Relaxed structures from a DFT study of Se on Si's site at the single Shockley stacking fault (3,1) on (0001) in SiC (P63mc); 4H polytype

They can include metastable forms, forms that only their symmetry keeps from distorting, and reference structures, such as a clean host or a free molecule. Many lattices were held, and may come from another functional. Learned potentials proposed many of the starting structures, and made any amorphous part.

A periodic cell with the fault and a point defect at one site (144 C, 1 Se and 143 Si atoms), relaxed in r2SCAN:
288
Lattice="9.2277 -5.3276 0 0 10.6552 0 -1.538 -0.8879 30.2142" pbc="T T T"
Si 4.62 -2.668 0.006
Si 7.697 -2.668 0.007
Si 0.007 -0.004 0.006
Si 3.082 -0.004 0.006
Si 6.158 -0.004 0.006
Si 1.545 2.66 0.005
Si 4.62 2.66 0.006
Si 7.697 2.66 0.006
Si 0.007 5.323 0.005
Si 3.082 5.323 0.005
Si 6.158 5.324 0.006
Si 1.544 7.987 0.007
C 4.619 -2.667 1.898
C 7.696 -2.667 1.898
C 0.006 -0.003 1.898
C 3.081 -0.003 1.897
C 6.157 -0.003 1.897
C 1.543 2.661 1.897
C 4.619 2.661 1.897
C 7.695 2.661 1.897
C 0.006 5.324 1.897
C 3.081 5.324 1.897
C 6.157 5.325 1.898
C 1.543 7.988 1.898
Si 7.695 -4.443 2.521
Si 3.081 -1.779 2.521
Si 6.157 -1.779 2.521
Si 1.543 0.885 2.521
Si 4.619 0.885 2.521
Si 7.695 0.885 2.521
Si 0.005 3.549 2.522
Si 3.081 3.549 2.521
Si 6.157 3.549 2.521
Si 1.543 6.212 2.521
Si 4.619 6.212 2.521
Si 0.005 8.876 2.521
C 7.693 -4.442 4.407
C 3.079 -1.778 4.406
C 6.155 -1.778 4.406
C 1.541 0.886 4.407
C 4.617 0.886 4.406
C 7.693 0.886 4.406
C 0.003 3.55 4.407
C 3.079 3.55 4.406
C 6.155 3.549 4.406
C 1.541 6.213 4.407
C 4.617 6.213 4.407
C 0.003 8.877 4.407
Si 6.155 -3.554 5.038
Si 1.541 -0.89 5.037
Si 4.617 -0.89 5.037
Si 7.693 -0.89 5.038
Si 0.003 1.774 5.038
Si 3.079 1.774 5.038
Si 6.155 1.774 5.037
Si 1.541 4.437 5.038
Si 4.617 4.437 5.038
Si 7.692 4.437 5.038
Si 0.003 7.101 5.037
Si 3.079 7.101 5.037
C 6.152 -3.553 6.929
C 1.539 -0.889 6.929
C 4.614 -0.889 6.929
C 7.69 -0.889 6.929
C 0.001 1.774 6.929
C 3.077 1.774 6.929
C 6.152 1.774 6.929
C 1.539 4.438 6.929
C 4.614 4.438 6.929
C 7.69 4.438 6.929
C 0 7.102 6.929
C 3.076 7.102 6.929
Si 7.69 -4.441 7.553
Si 3.076 -1.777 7.553
Si 6.152 -1.777 7.553
Si 1.538 0.886 7.553
Si 4.614 0.887 7.553
Si 7.69 0.887 7.553
Si 6.152 3.55 7.553
Si 0 3.55 7.553
Si 3.076 3.55 7.553
Si 1.538 6.214 7.553
Si 4.614 6.214 7.553
Si 0 8.878 7.553
C 7.688 -4.441 9.438
C 3.075 -1.776 9.438
C 6.15 -1.776 9.439
C 1.537 0.887 9.439
C 4.612 0.887 9.439
C 7.688 0.888 9.439
C -0.001 3.551 9.438
C 3.075 3.551 9.439
C 6.15 3.551 9.438
C 1.537 6.216 9.438
C 4.612 6.215 9.438
C -0.002 8.879 9.438
Si 4.612 -2.664 10.07
Si 7.688 -2.664 10.069
Si -0.001 0 10.07
Si 3.075 0 10.07
Si 6.15 0 10.071
Si 1.536 2.664 10.07
Si 4.612 2.663 10.071
Si 7.688 2.664 10.07
Si -0.002 5.328 10.069
Si 3.074 5.327 10.07
Si 6.149 5.326 10.068
Si 1.537 7.993 10.068
C 4.61 -2.664 11.963
C 7.686 -2.663 11.959
C -0.003 0.002 11.962
C 3.073 0.001 11.963
C 6.148 0.001 11.965
C 1.534 2.664 11.962
C 4.611 2.664 11.963
C 7.687 2.665 11.963
C -0.004 5.329 11.959
C 3.071 5.327 11.962
C 6.145 5.326 11.959
C 1.535 7.996 11.959
Si 7.682 -4.44 12.58
Si 3.073 -1.774 12.587
Si 6.149 -1.775 12.586
Si 1.536 0.89 12.588
Si 4.609 0.89 12.591
Si 7.687 0.889 12.587
Si -0.005 3.553 12.584
Si 3.072 3.55 12.588
Si 6.148 3.552 12.587
Si 1.533 6.221 12.58
Si 4.609 6.215 12.586
Si -0.003 8.882 12.586
C 7.676 -4.441 14.461
C 3.073 -1.773 14.475
C 6.149 -1.775 14.474
C 1.534 0.891 14.475
C 4.606 0.892 14.482
C 7.687 0.889 14.474
C -0.005 3.553 14.468
C 3.071 3.553 14.475
C 6.147 3.552 14.475
C 1.532 6.227 14.461
C 4.607 6.216 14.474
C -0.005 8.884 14.473
Si 6.145 -3.552 15.098
Si 1.533 -0.885 15.098
Si 4.614 -0.887 15.099
Si 7.688 -0.888 15.101
Si -0.017 1.771 15.084
Si 3.066 1.781 15.112
Si 6.15 1.775 15.099
Si 4.607 4.441 15.098
Si 7.684 4.443 15.098
Si 1.533 4.455 15.084
Si -0.004 7.108 15.098
Si 3.069 7.106 15.098
C -0.032 1.762 16.95
C 1.533 4.472 16.95
C 6.14 -3.552 16.985
C 1.533 -0.888 16.989
C 4.614 -0.889 16.987
C 7.687 -0.888 16.991
C 3.052 1.788 17.027
C 6.152 1.774 16.987
C 4.61 4.441 16.989
C 7.682 4.442 16.988
C -0.007 7.111 16.985
C 3.069 7.107 16.988
Si 4.606 -2.668 17.617
Si 7.682 -2.665 17.622
Si -0.006 0.008 17.608
Si 3.074 -0.007 17.596
Si 6.152 -0.001 17.616
Si 1.452 2.712 17.594
Si 4.617 2.667 17.596
Si 7.688 2.67 17.617
Si -0.004 5.333 17.622
Si 3.065 5.326 17.608
Si 6.146 5.331 17.616
Si 1.531 7.992 17.616
C 1.159 2.881 19.35
C 4.598 -2.69 19.513
C 7.604 -2.669 19.517
C 3.115 -0.128 19.5
C -0.001 0.013 19.509
C 6.15 -0.001 19.517
C 4.743 2.691 19.5
C 7.702 2.687 19.514
C 3.062 5.319 19.509
C 6.146 5.326 19.514
C -0.04 5.402 19.516
C 1.534 7.994 19.514
Si 6.117 -3.564 20.146
Si 7.689 -0.889 20.132
Si -0.069 1.809 20.111
Si 7.687 4.45 20.141
Si 1.474 4.48 20.111
Si -0.009 7.136 20.146
Si 3.064 7.098 20.141
Si 1.516 -0.901 20.151
Si 4.653 -0.938 20.156
Se 3.118 1.749 20.166
Si 6.213 1.764 20.157
Si 4.613 4.462 20.151
C 6.152 -3.565 22.043
C 1.548 -0.889 22.043
C 4.631 -0.909 22.047
C 7.696 -0.894 22.035
C 0.005 1.774 22.022
C 6.177 1.768 22.047
C 1.541 4.433 22.022
C 4.619 4.428 22.043
C 7.697 4.437 22.04
C 0.01 7.106 22.043
C 3.08 7.095 22.039
C 3.131 1.742 22.169
Si 4.621 -2.683 22.672
Si 7.695 -2.669 22.658
Si 3.099 -0.051 22.7
Si 0.005 0.003 22.66
Si 6.167 -0.011 22.67
Si 1.527 2.668 22.659
Si 4.668 2.666 22.7
Si 7.709 2.664 22.672
Si 0.006 5.323 22.658
Si 3.075 5.319 22.66
Si 6.16 5.322 22.668
Si 1.546 7.984 22.668
C 7.698 -2.67 24.549
C 0.009 -0.004 24.55
C 1.549 2.656 24.547
C 0.008 5.321 24.549
C 3.083 5.32 24.55
C 4.621 -2.674 24.559
C 3.087 -0.019 24.573
C 6.162 -0.007 24.556
C 4.634 2.661 24.573
C 7.701 2.66 24.559
C 6.161 5.32 24.556
C 1.548 7.985 24.555
Si 7.699 -4.444 25.183
Si 3.085 -1.793 25.198
Si 6.161 -1.784 25.185
Si 1.546 0.88 25.185
Si 4.627 0.879 25.193
Si 7.7 0.882 25.185
Si 0.007 3.546 25.181
Si 3.086 3.547 25.185
Si 6.17 3.55 25.198
Si 1.545 6.208 25.183
Si 4.622 6.206 25.186
Si 0.011 8.875 25.186
C 7.698 -4.445 27.077
C 3.084 -1.785 27.086
C 6.159 -1.782 27.078
C 1.546 0.883 27.077
C 4.623 0.882 27.082
C 7.698 0.883 27.078
C 0.008 3.546 27.075
C 3.084 3.546 27.077
C 6.163 3.548 27.086
C 1.545 6.209 27.077
C 4.622 6.208 27.079
C 0.009 8.875 27.079
Si 4.623 -2.671 27.705
Si 7.698 -2.669 27.701
Si 0.008 -0.005 27.702
Si 3.083 -0.007 27.704
Si 6.161 -0.006 27.703
Si 1.545 2.658 27.701
Si 4.622 2.659 27.704
Si 7.7 2.659 27.705
Si 0.008 5.322 27.701
Si 3.083 5.322 27.702
Si 6.16 5.324 27.705
Si 1.545 7.984 27.705
C 4.621 -2.669 29.59
C 7.697 -2.668 29.588
C 0.007 -0.004 29.588
C 3.082 -0.004 29.589
C 6.159 -0.004 29.589
C 1.545 2.66 29.587
C 4.62 2.66 29.589
C 7.697 2.659 29.59
C 0.007 5.323 29.588
C 3.083 5.323 29.588
C 6.159 5.324 29.59
C 1.544 7.986 29.59

A periodic cell with the fault and a point defect at one site (144 C, 1 Se and 143 Si atoms), relaxed in r2SCAN:
288
Lattice="9.2277 -5.3276 0 0 10.6552 0 -1.538 -0.8879 30.2142" pbc="T T T"
Si 7.684 -2.669 0.005
Si 3.07 -0.005 0.004
Si 6.147 -0.005 0.004
Si 9.222 -0.004 0.005
Si 1.532 2.659 0.004
Si 4.609 2.66 0.004
Si 7.684 2.659 0.004
Si 3.07 5.324 0.004
Si 6.146 5.323 0.004
Si 9.222 5.323 0.004
Si 1.532 7.987 0.005
Si 4.608 7.987 0.005
C 4.61 -2.667 1.896
C 7.686 -2.668 1.897
C -0.004 -0.004 1.896
C 3.072 -0.003 1.896
C 6.148 -0.004 1.896
C 1.534 2.66 1.896
C 4.61 2.66 1.896
C 7.686 2.66 1.896
C -0.004 5.324 1.896
C 3.072 5.324 1.896
C 6.148 5.324 1.896
C 1.533 7.988 1.897
Si 7.686 -4.443 2.52
Si 3.072 -1.779 2.52
Si 6.148 -1.779 2.52
Si 1.534 0.885 2.519
Si 4.61 0.885 2.52
Si 7.686 0.885 2.52
Si -0.004 3.548 2.52
Si 3.072 3.549 2.52
Si 6.148 3.548 2.52
Si 1.534 6.212 2.52
Si 4.61 6.212 2.52
Si -0.004 8.876 2.52
C 7.687 -4.442 4.405
C 3.073 -1.778 4.405
C 6.149 -1.778 4.405
C 1.535 0.886 4.404
C 4.611 0.886 4.405
C 7.687 0.886 4.405
C -0.003 3.549 4.405
C 3.073 3.549 4.405
C 6.149 3.549 4.405
C 1.535 6.213 4.405
C 4.611 6.213 4.405
C -0.003 8.877 4.405
Si 6.149 -3.554 5.036
Si 1.535 -0.89 5.036
Si 4.611 -0.89 5.036
Si 7.687 -0.89 5.036
Si -0.002 1.773 5.036
Si 3.073 1.774 5.036
Si 6.149 1.774 5.036
Si 1.536 4.438 5.036
Si 4.611 4.438 5.036
Si 7.687 4.438 5.036
Si -0.003 7.101 5.036
Si 3.073 7.101 5.036
C 6.151 -3.553 6.927
C 1.537 -0.889 6.927
C 4.613 -0.889 6.927
C 7.689 -0.889 6.927
C -0.001 1.775 6.927
C 3.075 1.775 6.927
C 6.151 1.775 6.927
C 1.537 4.439 6.927
C 4.613 4.439 6.927
C 7.689 4.439 6.927
C -0.001 7.103 6.927
C 3.075 7.103 6.927
Si 7.69 -4.441 7.551
Si 3.075 -1.776 7.551
Si 6.151 -1.777 7.551
Si 1.537 0.887 7.551
Si 4.613 0.887 7.551
Si 7.689 0.887 7.551
Si -0.001 3.551 7.551
Si 3.075 3.551 7.551
Si 6.151 3.551 7.551
Si 1.538 6.215 7.551
Si 4.613 6.215 7.551
Si 0 8.879 7.551
C 7.692 -4.439 9.437
C 3.077 -1.775 9.436
C 6.154 -1.775 9.436
C 1.539 0.889 9.437
C 4.615 0.889 9.437
C 7.692 0.888 9.436
C 0.002 3.552 9.436
C 3.077 3.552 9.437
C 6.153 3.552 9.436
C 1.54 6.217 9.436
C 4.615 6.217 9.436
C 0.002 8.881 9.437
Si 4.616 -2.661 10.066
Si 7.692 -2.663 10.068
Si 0.003 0.001 10.069
Si 3.077 0.001 10.068
Si 6.153 0.001 10.068
Si 1.54 2.664 10.068
Si 4.616 2.665 10.068
Si 7.692 2.665 10.066
Si 0.003 5.328 10.066
Si 3.078 5.328 10.068
Si 6.154 5.329 10.066
Si 1.54 7.992 10.068
C 4.618 -2.658 11.956
C 7.694 -2.661 11.961
C 0.005 0.003 11.962
C 3.079 0.003 11.961
C 6.156 0.004 11.96
C 1.542 2.665 11.961
C 4.618 2.666 11.959
C 7.695 2.666 11.957
C 0.007 5.328 11.956
C 3.081 5.329 11.96
C 6.156 5.331 11.957
C 1.542 7.993 11.961
Si 7.693 -4.438 12.584
Si 3.08 -1.773 12.584
Si 6.156 -1.771 12.583
Si 1.544 0.891 12.589
Si 4.616 0.891 12.585
Si 7.699 0.889 12.578
Si 0.005 3.554 12.584
Si 3.08 3.552 12.585
Si 6.157 3.555 12.581
Si 1.544 6.217 12.584
Si 4.619 6.223 12.578
Si 0.004 8.881 12.584
C 7.694 -4.437 14.472
C 3.08 -1.771 14.473
C 6.158 -1.77 14.471
C 1.547 0.893 14.479
C 4.619 0.892 14.473
C 7.705 0.888 14.459
C 0.007 3.553 14.473
C 3.082 3.555 14.473
C 6.158 3.555 14.465
C 1.547 6.218 14.471
C 4.621 6.229 14.459
C 0.004 8.882 14.472
Si 6.158 -3.545 15.096
Si 1.54 -0.885 15.096
Si 4.62 -0.883 15.096
Si 7.697 -0.883 15.096
Si 0.003 1.776 15.096
Si 3.087 1.782 15.11
Si 6.17 1.773 15.082
Si 1.545 4.443 15.096
Si 7.692 4.441 15.099
Si 4.62 4.457 15.082
Si 0.008 7.105 15.096
Si 3.084 7.108 15.096
C 6.184 1.764 16.948
C 4.619 4.474 16.948
C 6.159 -3.543 16.983
C 1.538 -0.887 16.985
C 4.619 -0.886 16.987
C 7.698 -0.884 16.986
C 0 1.775 16.985
C 3.1 1.79 17.025
C 1.542 4.443 16.987
C 7.692 4.441 16.989
C 0.012 7.105 16.983
C 3.083 7.109 16.987
Si 4.621 -2.661 17.614
Si 7.691 -2.656 17.615
Si 0 0 17.614
Si 3.078 -0.006 17.594
Si 6.158 0.009 17.606
Si 1.534 2.669 17.594
Si 4.7 2.714 17.592
Si 7.698 2.664 17.62
Si 0.005 5.333 17.614
Si 3.087 5.328 17.606
Si 6.156 5.334 17.62
Si 1.545 7.989 17.615
C 4.991 2.881 19.348
C 4.617 -2.659 19.512
C 7.676 -2.639 19.511
C 3.036 -0.128 19.498
C 0.001 0 19.515
C 6.152 0.015 19.507
C 1.407 2.693 19.498
C 7.774 2.66 19.515
C 0.005 5.328 19.512
C 3.089 5.32 19.507
C 6.191 5.402 19.515
C 1.553 7.967 19.512
Si 6.159 -3.518 20.144
Si 4.634 -0.9 20.149
Si 7.691 -0.877 20.139
Si 6.22 1.81 20.109
Si 7.69 4.44 20.131
Si 1.538 4.463 20.149
Si 4.677 4.481 20.109
Si 0.033 7.093 20.144
Si 3.087 7.099 20.139
Si 1.498 -0.937 20.155
Si -0.062 1.765 20.155
Se 3.033 1.751 20.163
C 6.14 -3.548 22.042
C 1.518 -0.908 22.045
C 4.601 -0.889 22.042
C 7.68 -0.89 22.038
C -0.027 1.768 22.045
C 6.144 1.774 22.02
C 1.531 4.428 22.041
C 4.609 4.434 22.02
C 7.681 4.434 22.033
C -0.003 7.091 22.042
C 3.07 7.096 22.038
C 3.019 1.742 22.169
Si 4.604 -2.671 22.666
Si 7.669 -2.663 22.671
Si 3.051 -0.05 22.699
Si -0.017 -0.011 22.669
Si 6.144 0.003 22.658
Si 1.482 2.667 22.699
Si 4.623 2.668 22.658
Si 7.682 2.658 22.656
Si -0.011 5.322 22.666
Si 3.075 5.319 22.658
Si 6.144 5.323 22.656
Si 1.528 7.972 22.671
C 6.141 -0.004 24.548
C 4.601 2.656 24.546
C 7.68 2.657 24.547
C 3.068 5.319 24.548
C 6.142 5.321 24.547
C 4.602 -2.671 24.554
C 7.677 -2.667 24.557
C -0.011 -0.007 24.554
C 3.063 -0.019 24.572
C 1.516 2.661 24.572
C -0.011 5.32 24.554
C 1.529 7.981 24.557
Si 7.678 -4.446 25.184
Si 3.065 -1.793 25.197
Si 6.139 -1.78 25.184
Si 1.523 0.879 25.192
Si 4.604 0.879 25.184
Si 7.679 0.883 25.181
Si -0.019 3.55 25.197
Si 3.064 3.547 25.184
Si 6.144 3.546 25.18
Si 1.528 6.206 25.184
Si 4.605 6.208 25.181
Si -0.01 8.871 25.184
C 7.681 -4.445 27.077
C 3.067 -1.786 27.085
C 6.142 -1.781 27.077
C 1.529 0.881 27.081
C 4.605 0.882 27.076
C 7.681 0.883 27.075
C -0.012 3.547 27.085
C 3.068 3.545 27.076
C 6.143 3.546 27.074
C 1.53 6.208 27.077
C 4.606 6.209 27.075
C -0.008 8.873 27.077
Si 4.606 -2.671 27.704
Si 7.679 -2.669 27.703
Si -0.009 -0.007 27.702
Si 3.068 -0.007 27.703
Si 6.144 -0.005 27.701
Si 1.529 2.659 27.703
Si 4.606 2.658 27.7
Si 7.681 2.658 27.7
Si -0.009 5.323 27.704
Si 3.068 5.321 27.701
Si 6.143 5.321 27.7
Si 1.529 7.983 27.704
C 4.609 -2.669 29.589
C 7.683 -2.669 29.589
C -0.006 -0.005 29.588
C 3.07 -0.005 29.588
C 6.146 -0.004 29.587
C 1.532 2.66 29.588
C 4.608 2.659 29.586
C 7.684 2.659 29.587
C -0.006 5.324 29.589
C 3.07 5.323 29.587
C 6.146 5.323 29.587
C 1.531 7.986 29.589

A periodic cell with the fault and a point defect at one site (144 C, 1 Se and 143 Si atoms), relaxed in r2SCAN:
288
Lattice="9.2277 -5.3276 0 0 10.6552 0 -1.538 -0.8879 30.2142" pbc="T T T"
Si 6.157 0 -0.003
Si 7.693 2.666 -0.001
Si 3.078 5.333 -0.003
Si 6.155 5.33 -0.001
Si 9.211 5.318 0.026
C 3.191 -0.087 1.829
C 1.52 2.807 1.829
C 4.617 -2.664 1.889
C 7.681 -2.669 1.888
C -0.088 -0.051 1.858
C 6.171 -0.004 1.892
C 7.685 2.648 1.894
C 4.623 2.669 1.88
C 0.001 5.331 1.889
C 3.082 5.347 1.892
C 6.136 5.332 1.894
C 1.529 7.987 1.888
Si 7.702 -4.457 2.504
Si 3.068 -1.824 2.518
Si 6.15 -1.776 2.515
Si 4.653 0.904 2.53
Si 7.693 0.889 2.516
Si -0.046 3.57 2.518
Si 3.109 3.578 2.53
Si 6.16 3.557 2.51
Si 1.536 6.214 2.515
Si 4.616 6.219 2.516
Si -0.009 8.899 2.504
Se 1.98 1.143 2.713
C 7.676 -4.443 4.404
C 3.068 -1.775 4.405
C 6.148 -1.779 4.406
C 4.626 0.879 4.419
C 7.691 0.882 4.406
C -0.004 3.545 4.405
C 6.148 3.55 4.406
C 3.074 3.568 4.419
C 1.533 6.214 4.406
C 4.609 6.219 4.406
C -0.01 8.87 4.404
C 1.509 0.872 4.578
Si 6.144 -3.554 5.035
Si 4.615 -0.891 5.043
Si 7.682 -0.888 5.04
Si 6.159 1.774 5.043
Si 1.536 4.443 5.043
Si 4.615 4.447 5.044
Si 7.687 4.438 5.036
Si -0.006 7.099 5.035
Si 3.072 7.097 5.04
Si 1.516 -0.935 5.063
Si -0.052 1.781 5.064
Si 3.106 1.794 5.055
C 6.15 -3.552 6.932
C 1.537 -0.895 6.948
C 4.611 -0.89 6.937
C 7.687 -0.889 6.934
C -0.007 1.779 6.948
C 6.154 1.776 6.937
C 1.535 4.438 6.937
C 4.615 4.442 6.937
C 7.689 4.44 6.934
C -0.001 7.102 6.932
C 3.074 7.102 6.934
C 3.087 1.783 6.951
Si 7.684 -4.442 7.563
Si 3.077 -1.78 7.565
Si 6.15 -1.777 7.558
Si 1.542 0.891 7.56
Si 4.617 0.889 7.565
Si 7.69 0.888 7.559
Si -0.003 3.556 7.565
Si 3.078 3.555 7.565
Si 6.152 3.552 7.56
Si 1.536 6.215 7.558
Si 4.613 6.216 7.559
Si -0.005 8.876 7.563
C 7.688 -4.441 9.448
C 3.076 -1.777 9.449
C 6.152 -1.777 9.446
C 1.537 0.888 9.447
C 7.69 0.887 9.446
C -0.001 3.553 9.449
C 6.151 3.551 9.447
C 1.537 6.216 9.446
C 4.613 6.216 9.446
C -0.002 8.878 9.448
C 4.616 0.886 9.45
C 3.076 3.554 9.45
Si 4.615 -2.664 10.078
Si 7.689 -2.664 10.078
Si -0.001 0 10.077
Si 3.076 0 10.077
Si 6.153 -0.001 10.078
Si 1.538 2.664 10.077
Si 4.614 2.664 10.078
Si 7.688 2.663 10.078
Si 0 5.329 10.078
Si 3.076 5.329 10.078
Si 6.15 5.327 10.078
Si 1.537 7.991 10.078
C 4.614 -2.664 11.97
C 7.69 -2.664 11.97
C 0 0 11.97
C 3.076 0 11.97
C 6.153 -0.001 11.971
C 1.538 2.664 11.97
C 4.614 2.664 11.97
C 7.689 2.663 11.97
C 0 5.328 11.97
C 3.076 5.328 11.971
C 6.151 5.327 11.97
C 1.538 7.991 11.97
Si 7.689 -4.44 12.593
Si 3.076 -1.776 12.593
Si 6.152 -1.776 12.594
Si 1.538 0.888 12.593
Si 4.614 0.888 12.593
Si 7.69 0.888 12.594
Si 0 3.552 12.593
Si 3.076 3.552 12.593
Si 6.152 3.551 12.594
Si 1.538 6.216 12.594
Si 4.614 6.216 12.594
Si 0 8.879 12.593
C 7.69 -4.44 14.48
C 3.076 -1.776 14.48
C 6.152 -1.776 14.481
C 1.538 0.888 14.48
C 4.614 0.888 14.48
C 7.69 0.888 14.481
C 0 3.552 14.48
C 3.076 3.552 14.48
C 6.152 3.552 14.48
C 1.538 6.216 14.481
C 4.614 6.216 14.481
C 0 8.879 14.48
Si 6.152 -3.552 15.105
Si 1.538 -0.888 15.105
Si 4.614 -0.888 15.105
Si 7.69 -0.888 15.105
Si 0 1.776 15.105
Si 3.076 1.776 15.105
Si 6.152 1.776 15.105
Si 1.538 4.44 15.105
Si 4.614 4.44 15.105
Si 7.69 4.44 15.105
Si 0 7.103 15.105
Si 3.076 7.103 15.105
C 6.152 -3.552 16.992
C 1.538 -0.888 16.991
C 4.614 -0.888 16.992
C 7.69 -0.888 16.992
C 0 1.776 16.991
C 3.076 1.776 16.991
C 6.152 1.776 16.991
C 1.538 4.44 16.992
C 4.614 4.44 16.992
C 7.69 4.44 16.992
C 0 7.103 16.992
C 3.076 7.103 16.992
Si 4.614 -2.664 17.621
Si 7.69 -2.664 17.621
Si 0 0 17.621
Si 3.076 0 17.621
Si 6.152 0 17.621
Si 1.538 2.664 17.621
Si 4.614 2.664 17.621
Si 7.69 2.664 17.621
Si 0 5.327 17.621
Si 3.076 5.327 17.621
Si 6.152 5.327 17.621
Si 1.538 7.991 17.621
C 4.613 -2.664 19.512
C 7.689 -2.664 19.512
C -0.001 0 19.512
C 3.075 0 19.512
C 6.151 0 19.512
C 1.537 2.663 19.512
C 4.613 2.664 19.512
C 7.689 2.664 19.512
C -0.001 5.327 19.512
C 3.075 5.327 19.512
C 6.151 5.327 19.512
C 1.537 7.991 19.512
Si 6.151 -3.552 20.141
Si 1.537 -0.888 20.141
Si 4.613 -0.888 20.141
Si 7.689 -0.888 20.141
Si -0.001 1.776 20.141
Si 3.075 1.776 20.141
Si 6.151 1.776 20.141
Si 1.537 4.439 20.141
Si 4.613 4.439 20.141
Si 7.689 4.439 20.141
Si -0.001 7.103 20.141
Si 3.075 7.103 20.141
C 6.15 -3.552 22.032
C 1.537 -0.888 22.033
C 4.612 -0.888 22.032
C 7.688 -0.888 22.032
C -0.001 1.776 22.033
C 3.075 1.776 22.032
C 6.151 1.776 22.032
C 1.537 4.439 22.032
C 4.613 4.439 22.032
C 7.689 4.439 22.033
C -0.001 7.103 22.032
C 3.074 7.103 22.032
Si 4.612 -2.664 22.655
Si 7.688 -2.664 22.656
Si -0.001 0 22.656
Si 3.075 0 22.656
Si 6.15 0 22.655
Si 1.537 2.663 22.656
Si 4.613 2.664 22.656
Si 7.689 2.664 22.656
Si -0.001 5.327 22.655
Si 3.075 5.327 22.655
Si 6.151 5.327 22.656
Si 1.537 7.991 22.656
C 4.612 -2.664 24.54
C 7.688 -2.664 24.542
C -0.001 0 24.543
C 3.075 0 24.543
C 6.151 0 24.54
C 1.537 2.663 24.543
C 4.614 2.664 24.542
C 7.689 2.664 24.542
C -0.001 5.327 24.54
C 3.075 5.327 24.54
C 6.151 5.328 24.542
C 1.537 7.991 24.543
Si 7.689 -4.441 25.173
Si 3.075 -1.776 25.171
Si 6.149 -1.775 25.17
Si 1.537 0.888 25.174
Si 4.614 0.889 25.172
Si 7.689 0.887 25.172
Si -0.001 3.552 25.171
Si 3.076 3.552 25.172
Si 6.152 3.552 25.173
Si 1.537 6.213 25.17
Si 4.613 6.216 25.172
Si -0.001 8.88 25.173
C 7.689 -4.44 27.067
C 3.075 -1.776 27.063
C 6.147 -1.774 27.061
C 1.537 0.888 27.068
C 4.615 0.89 27.064
C 7.69 0.887 27.063
C 0 3.552 27.063
C 3.078 3.552 27.064
C 6.153 3.553 27.065
C 1.537 6.211 27.061
C 4.612 6.217 27.063
C -0.001 8.879 27.067
Si 4.612 -2.664 27.689
Si 7.684 -2.66 27.679
Si -0.003 -0.001 27.694
Si 3.079 0.001 27.685
Si 6.152 0.001 27.689
Si 1.54 2.667 27.685
Si 4.617 2.666 27.69
Si 7.689 2.662 27.691
Si -0.001 5.327 27.689
Si 3.077 5.328 27.689
Si 6.15 5.328 27.691
Si 1.538 7.985 27.679
C 4.613 -2.662 29.578
C 7.681 -2.658 29.561
C -0.004 -0.002 29.592
C 3.08 0.001 29.572
C 6.152 0.001 29.576
C 1.54 2.668 29.572
C 4.617 2.666 29.575
C 7.691 2.66 29.57
C 0 5.327 29.578
C 3.077 5.328 29.576
C 6.149 5.331 29.57
C 1.538 7.981 29.561
Si 6.149 -3.555 30.205
Si 1.541 -0.9 30.161
Si 7.688 -0.886 30.204
Si -0.01 1.786 30.161
Si 3.081 1.779 30.204
Si -0.005 7.104 30.205
Si 3.077 7.102 30.204
